Relaxed structures: amorphous Si80B15Al5 oxide

A learned potential made each cell by melting and quenching, and DFT then relaxed it at 0 K.

A cell of the glass, with its volume free (AlB5O65Si28), relaxed in r2SCAN+rVV10:
99
Lattice="11.4289 0 0 0 11.4289 0 0 0 11.4289" pbc="T T T"
B 6.913 4.907 0.255
O 9.868 4.382 0.43
Si 2.474 5.251 0.378
Si 10.82 5.716 0.519
O 0.885 5.116 0.614
O 3.558 8.674 0.697
Si 4.958 9.515 0.833
O 6.374 5.997 0.856
O 7.41 3.854 0.988
O 6.171 8.582 1.36
Si 8.92 3.602 1.515
O 9.241 2.022 1.743
O 3.246 5.573 1.728
O 4.844 10.815 1.759
O 10.355 6.428 1.873
Si 6.417 7.123 2.01
O 7.13 0.69 2.394
O 7.858 7.09 2.746
Si 8.656 0.982 2.852
O 9.499 11.024 2.86
Si 5.78 11.425 2.913
O 9.049 4.212 3.006
O 5.17 6.896 3.017
Si 3.731 6.13 3.122
Si 9.448 6.971 3.079
O 10.067 8.435 3.3
O 4.872 1.098 3.666
O 2.602 6.967 3.862
O 6.135 10.213 3.92
Si 9.793 9.861 3.959
O 4.091 4.812 4.054
B 9.505 4.626 4.232
O 2.439 11.174 4.171
O 8.637 1.556 4.39
O 9.648 5.987 4.383
Si 3.634 0.783 4.631
O 8.515 9.67 4.925
O 11.075 10.243 4.851
O 3.054 2.208 5.109
O 9.8 3.737 5.24
Si 6.953 9.809 5.234
Si 4.614 5.11 5.522
Al 2.438 7.284 5.548
Si 9.539 2.168 5.61
O 6.188 5.547 5.632
O 10.886 1.271 5.744
O 6.404 8.341 5.675
Si 2.551 10.468 5.702
O 2.58 8.924 5.905
O 3.989 11.253 5.944
O 4.175 6.7 6.048
Si 11.259 11.171 6.164
Si 5.829 7.013 6.312
O 1.208 6.403 6.366
O 6.828 10.958 6.361
Si 3.09 2.793 6.602
O 3.942 4.177 6.603
O 1.374 11.13 6.62
O 8.9 2.017 7.114
O 1.584 3.053 7.082
O 10.328 10.522 7.315
O 10.163 5.987 7.449
O 3.96 1.872 7.586
Si 0.323 6.269 7.686
O 6.132 6.888 7.864
O 8.188 4.807 7.982
B 8.936 5.956 8.018
Si 6.646 10.85 7.958
O 5.513 9.71 8.16
O 6.025 3.326 8.453
Si 0.96 3.442 8.527
O 0.418 7.646 8.534
Si 9.513 2.05 8.65
O 0.879 5.052 8.637
O 8.027 10.29 8.613
O 6.124 0.768 8.669
Si 5.098 2.015 8.713
O 10.908 2.849 8.66
O 8.381 7.063 8.651
B 7.038 7.278 8.829
Si 9.632 10.511 8.776
Si 7.375 3.942 9.082
O 9.8 0.603 9.317
O 3.726 8.413 9.523
O 1.964 2.797 9.619
O 8.392 2.775 9.567
Si 5.24 8.987 9.563
O 10.3 9.392 9.756
O 6.493 7.963 9.865
Si 11.34 8.149 9.978
O 4.265 2.209 10.097
B 3.13 2.961 10.321
O 6.952 4.902 10.317
O 2.718 6.474 10.794
O 10.701 6.852 10.774
Si 2.78 8.083 10.808
O 1.262 8.664 10.752
O 5.322 10.05 10.778
O 3.189 3.909 11.286

A cell of the glass, with its volume free (Al2B6O66Si27), relaxed in r2SCAN+rVV10:
101
Lattice="11.3223 0 0 0 11.3223 0 0 0 11.3223" pbc="T T T"
O 1.455 5.922 0.055
O 0.357 10.869 0.058
O 10.278 6.769 0.322
O 2.035 2.82 0.442
O 7.652 6.61 0.446
B 9.422 3.057 0.814
Si 5.293 9.571 0.766
O 9.79 1.746 0.936
Si 0.273 6.292 1.087
B 2.149 1.766 1.296
O 7.949 11.302 1.384
O 3.36 1.159 1.474
O 5.541 8.195 1.62
O 8.579 3.63 1.746
Si 0.548 11.03 1.65
O 5.236 10.809 1.78
O 1.073 1.223 1.935
Al 6.748 6.69 1.909
O 0.003 4.973 1.994
O 0.793 7.49 2.007
Si 9.233 0.688 2.054
O 1.579 9.904 2.136
B 4.503 7.302 2.172
O 5.078 6.1 2.273
O 10.412 10.942 2.368
O 3.32 7.856 2.471
Si 4.237 0.433 2.606
Si 1.826 8.433 2.799
Si 8.628 3.156 3.313
O 8.789 1.536 3.356
O 7.595 6.739 3.415
O 4.962 1.59 3.487
Si 11.163 4.818 3.588
O 3.495 10.808 3.727
O 9.91 3.872 3.972
O 7.287 3.592 4.057
O 1.176 4.178 4.24
O 10.937 6.287 4.183
O 1.608 8.502 4.37
O 5.642 9.66 4.576
O 2.861 2.325 4.927
Si 4.413 1.935 4.994
Si 7.506 6.677 5.024
O 0.279 1.85 5.063
Si 4.317 10.437 5.083
Si 1.433 2.967 5.263
B 6.738 9.394 5.362
Si 6.615 3.944 5.483
O 5.196 3.191 5.595
O 6.452 5.547 5.557
Si 10.409 6.848 5.598
O 7.1 8.122 5.624
O 10.486 8.437 5.683
Al 0.717 9.184 5.681
O 4.575 0.537 5.845
O 8.908 6.285 5.767
O 9.76 0.092 5.869
O 7.35 10.471 5.906
O 0.974 10.836 6.006
Si 11.232 0.691 6.134
O 3.617 9.377 6.079
O 7.534 3.35 6.672
O 0.154 6.214 6.71
O 1.367 3.461 6.823
Si 8.557 10.967 6.84
O 3.019 6.779 7.093
Si 3.14 8.421 7.247
O 1.435 8.472 7.27
Si 1.404 6.764 7.529
O 11.231 1.405 7.611
O 8.093 0.941 7.671
O 8.955 9.799 7.879
Si 7.469 2.386 7.964
Si 0.607 2.783 8.103
O 5.932 2.12 8.422
O 3.793 8.884 8.634
O 10.835 3.841 8.671
O 8.307 3.129 9.126
O 1.303 6.392 9.081
O 1.709 2.373 9.217
O 4.444 0.024 9.351
Si 9.407 9.63 9.417
O 11.033 9.735 9.429
Si 9.506 4.112 9.575
O 9.023 5.659 9.599
Si 5.256 1.397 9.698
Si 3.534 10.065 9.732
O 1.967 10.395 9.711
O 2.723 4.642 9.885
O 8.894 8.226 10.003
B 1.828 5.65 10.116
B 0.679 10.329 10.182
O 8.747 10.871 10.243
O 4.182 2.451 10.283
Si 2.694 3.073 10.3
O 6.487 1.018 10.71
Si 8.911 6.798 10.779
O 9.9 3.767 11.095
O 6.57 9.755 11.132
O 3.957 9.461 11.184
Si 7.46 11.116 11.176

A cell of the glass, with its volume free (Al2B6O66Si27), relaxed in r2SCAN+rVV10:
101
Lattice="11.5026 0 0 0 11.5026 0 0 0 11.5026" pbc="T T T"
O 2.557 4.662 0.124
O 9.725 9.228 0.154
Si 8.119 9.183 0.319
B 3.449 1.713 0.534
Si 8.144 0.503 0.719
Si 11.089 8.863 0.92
O 4.466 1.06 1.11
O 3.085 7.855 1.106
O 0.506 0.747 1.238
Si 0.935 2.31 1.211
O 6.928 1.311 1.383
O 2.546 2.306 1.387
B 2.657 5.077 1.42
O 10.917 7.442 1.684
O 7.784 8.828 1.834
O 9.058 0.066 2.016
O 3.815 5.567 1.997
O 1.484 5.171 2.119
O 0 9.873 2.123
Si 5.625 0.721 2.168
O 5.635 10.568 2.17
Si 3.683 7.132 2.43
O 0.203 2.948 2.503
Si 0.491 11.335 2.596
O 5.065 7.928 2.726
Si 0.474 4.409 3.131
O 10.633 5.283 3.174
Si 10.568 6.9 3.2
Si 5.292 9.439 3.244
O 1.944 11.241 3.322
Al 8.267 8.765 3.446
Si 9.341 0.249 3.606
O 10.945 0.448 3.696
O 5.591 1.21 3.687
O 2.731 7.349 3.682
O 9.145 7.363 3.754
O 0.167 7.483 4.227
O 6.671 9.186 4.19
O 4.114 9.961 4.212
O 9.178 10.167 4.32
O 8.298 1.09 4.441
O 1.183 4.324 4.548
Si 2.661 10.57 4.63
Si 1.632 7.752 4.789
Al 6.63 1.097 5.106
O 1.752 9.331 5.135
B 1.843 3.662 5.527
O 2.823 0.121 5.843
O 1.519 2.378 5.82
B 9.172 10.086 5.78
Si 6.698 9.521 5.855
O 6.378 11.051 5.955
O 1.932 6.902 6.103
O 2.861 4.328 6.164
O 8.256 9.188 6.239
O 6.364 2.199 6.404
O 5.813 8.335 6.408
O 9.914 10.871 6.552
O 11.004 5.151 6.743
Si 1.929 1.135 6.759
Si 2.774 5.771 6.876
O 4.266 6.353 7.12
O 0.612 0.357 7.244
B 10.05 5.409 7.457
Si 5.015 7.674 7.637
Si 10.749 11.352 7.889
Si 6.445 2.488 7.96
O 2.678 1.637 8.089
O 4.008 8.848 8.093
O 6.942 4.033 8.178
O 9.028 5.679 8.227
O 2.029 5.515 8.275
O 10.044 1.054 8.704
O 7.511 1.536 8.78
O 5.064 2.34 8.795
O 6.072 7.279 8.777
O 10.965 10.091 8.895
O 0.559 7.679 8.984
Si 8.079 4.661 9.12
O 4.271 11.333 9.094
Si 3.834 1.393 9.187
O 2.002 9.991 9.242
Si 3.613 9.881 9.27
Si 1.488 6.431 9.463
Si 8.899 1.83 9.558
O 9.062 3.462 9.615
Si 0.633 9.199 9.583
O 2.797 7.087 10.141
O 7.393 5.566 10.275
Si 6.54 6.954 10.289
O 0.662 5.397 10.414
O 3.268 1.748 10.673
O 4.148 9.262 10.671
O 7.501 8.137 10.779
O 8.946 1.361 11.115
B 1.257 4.412 11.146
O 5.208 6.902 11.224
Si 3.821 7.758 11.171
O 0.645 8.996 11.203
O 0.591 3.239 11.414
O 7.607 10.678 11.467

A cell of the glass, with its volume free (AlB5O65Si28), relaxed in r2SCAN+rVV10:
99
Lattice="11.4236 0 0 0 11.4236 0 0 0 11.4236" pbc="T T T"
O 2.267 9.197 0.065
Si 8.117 11.394 0.31
O 1.345 3.706 0.833
O 5.386 5.558 0.769
O 6.745 10.644 0.754
O 10.518 8.506 0.994
O 0.65 6.351 1.088
O 4.311 10.019 1.439
Si 2.965 9.142 1.536
O 8.654 0.753 1.627
Si 1.341 5.028 1.749
B 6.067 5.156 1.873
O 7.434 5.219 1.921
O 2.903 5.476 1.883
Si 11.047 7.297 1.902
Si 5.737 10.444 2.019
O 3.427 7.74 2.174
O 9.882 6.249 2.257
O 1.876 9.78 2.557
B 3.147 6.534 2.751
O 5.535 0.394 2.858
Si 8.468 5.946 2.93
O 5.356 4.729 2.967
O 8.908 9.943 3.004
Si 8.972 0.154 3.092
O 6.353 9.427 3.137
O 0.802 4.733 3.23
O 7.86 7.404 3.238
O 0.308 8.049 3.183
B 0.886 9.296 3.365
O 10.431 0.665 3.506
Si 7.811 8.941 3.671
O 3.353 3.232 3.951
Si 4.959 3.719 4.128
O 3.013 6.287 4.09
O 7.839 0.62 4.167
Si 6.249 0.911 4.216
O 5.983 2.497 4.18
O 8.746 5.022 4.244
Al 2.094 4.83 4.366
O 0.474 10.099 4.386
O 1.313 1.303 4.515
Si 0.091 0.227 4.621
Si 2.358 2.382 5.104
O 8.127 8.99 5.263
B 8.809 5.456 5.54
O 5.601 0.303 5.586
O 5.025 4.416 5.578
O 1.712 3.74 5.674
O 7.925 6.435 5.903
O 10.779 0.228 6.062
O 3.338 1.563 6.054
O 9.753 5.027 6.434
Si 7.953 7.938 6.483
O 10.327 2.717 6.589
Si 4.704 1.037 6.734
O 3.908 9.319 6.805
B 10.545 4.017 6.922
Si 5.323 3.92 7.093
O 6.548 8.353 7.131
O 5.52 2.326 7.242
Si 10.534 1.253 7.268
O 4.514 6.805 7.395
Si 5.015 8.316 7.529
O 6.731 4.534 7.579
O 9.116 7.961 7.607
O 0.091 4.298 7.842
O 4.295 0.167 8.029
O 4.022 4.358 7.966
O 2.039 6.199 8.002
O 9.215 0.984 8.194
O 0.397 1.086 8.252
Si 3.598 5.885 8.341
Si 3.724 10.098 8.263
Si 0.72 5.517 8.692
O 10.947 6.563 8.938
Si 9.401 7.048 8.927
Si 7.434 4.521 9.041
O 4.791 9.068 8.994
O 2.29 10.05 8.974
O 8.337 5.847 9.098
O 8.43 3.273 9.259
Si 8.981 1.796 9.597
Si 0.511 1.341 9.856
O 4.104 6.128 9.878
O 1.736 2.357 10.049
O 1.376 4.933 10.041
O 6.201 4.432 10.087
O 0.006 9.213 10.072
O 9.149 7.966 10.226
O 10.458 1.884 10.316
Si 1.416 9.962 10.34
O 7.903 1.057 10.551
O 0.965 0.048 10.723
Si 2.087 3.706 10.817
Si 4.842 4.989 10.789
O 3.701 3.838 10.962
Si 10.085 9.035 10.967
O 9.245 10.387 11.173
